Relaxed structures from a DFT study of interstitial N in Si (Fd-3m)

They can include metastable forms, forms that only their symmetry keeps from distorting, and reference structures, such as a clean host or a free molecule. Many lattices were held, and may come from another functional. Learned potentials proposed many of the starting structures, and made any amorphous part.

A supercell with the defect (1 N and 64 Si atoms, charge +1), relaxed in r2SCAN:
65
Lattice="10.8884 0 0 0 0 10.8885 0 -10.8885 0" pbc="T T T"
Si 0.714 -10.228 0.663
Si 3.428 -7.522 0.664
Si 8.851 -7.481 0.672
Si 0.673 -4.772 0.677
Si 6.104 -4.73 0.663
Si 8.811 -2.016 0.665
Si 6.234 -10.101 0.871
Si 3.28 -2.164 0.875
Si 10.239 -8.844 2.008
Si 2.043 -6.156 2.009
Si 7.489 -6.093 2.008
Si 10.177 -3.401 2.009
Si 4.753 -8.795 2.131
Si 4.773 -3.461 2.13
Si 1.983 -0.671 2.13
Si 7.541 -0.691 2.133
Si 3.394 -10.206 3.44
Si 8.9 -10.182 3.418
Si 0.681 -7.487 3.394
Si 6.15 -7.434 3.416
Si 3.376 -4.824 3.418
Si 8.845 -4.763 3.395
Si 0.621 -2.068 3.417
Si 6.126 -2.049 3.439
Si 7.532 -8.8 4.737
Si 2.002 -3.442 4.732
Si 2.03 -8.836 4.774
Si 4.764 -6.128 4.775
Si 10.21 -6.123 4.754
Si 7.496 -3.414 4.774
Si 4.765 -0.679 4.773
Si 10.206 -0.68 4.775
Si 0.66 -10.203 6.118
Si 6.164 -10.169 6.061
Si 3.39 -7.472 6.12
Si 8.866 -7.466 6.145
Si 0.665 -4.78 6.14
Si 6.13 -4.785 6.117
Si 3.364 -2.08 6.056
Si 8.861 -2.054 6.12
Si 4.814 -8.795 7.41
Si 4.718 -3.441 7.412
Si 2.004 -0.726 7.412
Si 7.539 -0.63 7.411
Si 10.221 -8.841 7.497
Si 2.041 -6.129 7.496
Si 7.491 -6.111 7.498
Si 10.203 -3.404 7.497
Si 3.57 -10.366 8.596
Si 5.966 -1.873 8.596
Si 8.854 -10.208 8.849
Si 6.124 -7.479 8.849
Si 3.405 -4.767 8.85
Si 0.677 -2.039 8.849
Si 0.745 -7.546 8.862
Si 8.786 -4.698 8.863
N 4.77 -0.674 9.138
Si 2.196 -8.998 10.174
Si 7.489 -8.844 10.195
Si 4.766 -6.122 10.207
Si 10.209 -6.123 10.194
Si 2.035 -3.409 10.199
Si 7.333 -3.247 10.176
Si 10.21 -0.679 10.207
Si 4.754 -0.699 10.834

A supercell with the defect (1 N and 64 Si atoms, charge +1), relaxed in HSE06:
65
Lattice="10.8884 0 0 0 0 10.8885 0 -10.8885 0" pbc="T T T"
Si 0.715 -10.228 0.664
Si 3.428 -7.523 0.663
Si 8.851 -7.481 0.672
Si 0.672 -4.772 0.677
Si 6.104 -4.729 0.664
Si 8.811 -2.016 0.664
Si 6.239 -10.097 0.875
Si 3.276 -2.169 0.879
Si 10.24 -8.843 2.008
Si 2.043 -6.157 2.008
Si 7.49 -6.093 2.008
Si 10.177 -3.401 2.008
Si 4.753 -8.793 2.13
Si 4.773 -3.462 2.131
Si 1.983 -0.671 2.131
Si 7.542 -0.691 2.133
Si 3.396 -10.207 3.439
Si 8.901 -10.183 3.418
Si 0.681 -7.487 3.394
Si 6.15 -7.432 3.416
Si 3.376 -4.825 3.418
Si 8.846 -4.763 3.395
Si 0.62 -2.068 3.417
Si 6.126 -2.049 3.439
Si 7.532 -8.8 4.735
Si 2.001 -3.443 4.73
Si 2.031 -8.837 4.772
Si 4.764 -6.128 4.775
Si 10.21 -6.122 4.753
Si 7.496 -3.413 4.772
Si 4.766 -0.679 4.774
Si 10.205 -0.68 4.776
Si 0.661 -10.203 6.117
Si 6.164 -10.169 6.06
Si 3.391 -7.474 6.12
Si 8.866 -7.466 6.145
Si 0.665 -4.78 6.141
Si 6.129 -4.783 6.117
Si 3.362 -2.082 6.055
Si 8.86 -2.054 6.12
Si 4.815 -8.796 7.411
Si 4.717 -3.44 7.41
Si 2.004 -0.727 7.41
Si 7.537 -0.629 7.411
Si 10.222 -8.841 7.496
Si 2.042 -6.13 7.496
Si 7.491 -6.11 7.496
Si 10.203 -3.403 7.496
Si 3.572 -10.37 8.596
Si 5.962 -1.871 8.595
Si 8.855 -10.208 8.848
Si 6.124 -7.478 8.848
Si 3.405 -4.768 8.849
Si 0.676 -2.039 8.849
Si 0.746 -7.547 8.863
Si 8.785 -4.697 8.863
N 4.768 -0.676 9.15
Si 2.198 -9 10.175
Si 7.491 -8.842 10.193
Si 4.766 -6.122 10.206
Si 10.209 -6.122 10.193
Si 2.034 -3.41 10.197
Si 7.331 -3.244 10.176
Si 10.211 -0.678 10.207
Si 4.753 -0.698 10.84

A supercell with the defect (1 N and 64 Si atoms, charge +1), relaxed in PBEsol:
65
Lattice="10.8884 0 0 0 0 10.8885 0 -10.8885 0" pbc="T T T"
Si 0.718 -10.227 0.66
Si 3.429 -7.527 0.662
Si 8.852 -7.481 0.671
Si 0.673 -4.774 0.676
Si 6.105 -4.726 0.66
Si 8.806 -2.015 0.662
Si 6.242 -10.095 0.871
Si 3.27 -2.175 0.884
Si 10.242 -8.845 2.004
Si 2.044 -6.16 2.005
Si 7.489 -6.09 2.004
Si 10.173 -3.402 2.003
Si 4.753 -8.796 2.132
Si 4.774 -3.466 2.135
Si 1.98 -0.669 2.135
Si 7.542 -0.691 2.137
Si 3.396 -10.208 3.441
Si 8.903 -10.179 3.418
Si 0.68 -7.488 3.393
Si 6.152 -7.432 3.414
Si 3.373 -4.83 3.418
Si 8.845 -4.763 3.393
Si 0.614 -2.071 3.415
Si 6.124 -2.048 3.439
Si 7.536 -8.796 4.737
Si 1.998 -3.444 4.728
Si 2.029 -8.837 4.773
Si 4.763 -6.132 4.775
Si 10.21 -6.122 4.752
Si 7.495 -3.413 4.772
Si 4.765 -0.679 4.778
Si 10.203 -0.681 4.776
Si 0.658 -10.203 6.117
Si 6.165 -10.168 6.06
Si 3.386 -7.472 6.122
Si 8.869 -7.462 6.15
Si 0.664 -4.78 6.142
Si 6.131 -4.787 6.115
Si 3.362 -2.082 6.055
Si 8.861 -2.058 6.122
Si 4.816 -8.79 7.41
Si 4.717 -3.444 7.41
Si 2.001 -0.727 7.411
Si 7.544 -0.627 7.411
Si 10.225 -8.838 7.5
Si 2.04 -6.129 7.499
Si 7.494 -6.106 7.501
Si 10.203 -3.406 7.5
Si 3.571 -10.365 8.593
Si 5.965 -1.87 8.591
Si 8.859 -10.206 8.849
Si 6.125 -7.474 8.848
Si 0.675 -2.038 8.85
Si 0.752 -7.549 8.868
Si 3.406 -4.768 8.85
Si 8.782 -4.691 8.87
N 4.767 -0.676 9.135
Si 2.206 -9.007 10.17
Si 7.492 -8.84 10.19
Si 4.766 -6.122 10.208
Si 10.209 -6.122 10.191
Si 2.033 -3.411 10.197
Si 7.321 -3.234 10.171
Si 10.21 -0.678 10.208
Si 4.754 -0.707 10.846

A supercell with the defect (1 N and 64 Si atoms, charge +1), relaxed in RPBE:
65
Lattice="10.8884 0 0 0 0 10.8885 0 -10.8885 0" pbc="T T T"
Si 0.717 -10.227 0.66
Si 3.428 -7.525 0.662
Si 8.852 -7.481 0.67
Si 0.672 -4.774 0.675
Si 6.106 -4.728 0.66
Si 8.809 -2.015 0.662
Si 6.243 -10.095 0.874
Si 3.27 -2.175 0.884
Si 10.24 -8.844 2.005
Si 2.043 -6.159 2.005
Si 7.489 -6.092 2.005
Si 10.175 -3.403 2.005
Si 4.752 -8.795 2.132
Si 4.775 -3.465 2.134
Si 1.98 -0.669 2.133
Si 7.542 -0.692 2.135
Si 3.396 -10.208 3.44
Si 8.903 -10.18 3.417
Si 0.68 -7.487 3.393
Si 6.152 -7.432 3.413
Si 3.373 -4.828 3.417
Si 8.845 -4.763 3.393
Si 0.616 -2.07 3.416
Si 6.125 -2.048 3.439
Si 7.534 -8.798 4.736
Si 1.999 -3.444 4.731
Si 2.029 -8.837 4.772
Si 4.764 -6.13 4.774
Si 10.21 -6.123 4.753
Si 7.496 -3.414 4.772
Si 4.765 -0.679 4.777
Si 10.204 -0.68 4.775
Si 0.658 -10.202 6.117
Si 6.165 -10.169 6.061
Si 3.387 -7.471 6.119
Si 8.867 -7.464 6.148
Si 0.664 -4.781 6.142
Si 6.131 -4.786 6.115
Si 3.362 -2.081 6.056
Si 8.863 -2.057 6.12
Si 4.815 -8.79 7.409
Si 4.718 -3.444 7.41
Si 2 -0.726 7.412
Si 7.544 -0.629 7.409
Si 10.223 -8.838 7.499
Si 2.039 -6.13 7.499
Si 7.494 -6.108 7.5
Si 10.203 -3.406 7.499
Si 3.565 -10.359 8.596
Si 5.973 -1.878 8.595
Si 8.857 -10.207 8.849
Si 6.125 -7.475 8.848
Si 3.406 -4.768 8.849
Si 0.675 -2.038 8.85
Si 0.748 -7.548 8.867
Si 8.784 -4.695 8.869
N 4.77 -0.673 9.139
Si 2.201 -9.002 10.171
Si 7.491 -8.841 10.191
Si 4.765 -6.122 10.207
Si 10.209 -6.123 10.19
Si 2.033 -3.411 10.197
Si 7.328 -3.241 10.172
Si 10.21 -0.678 10.208
Si 4.754 -0.704 10.851
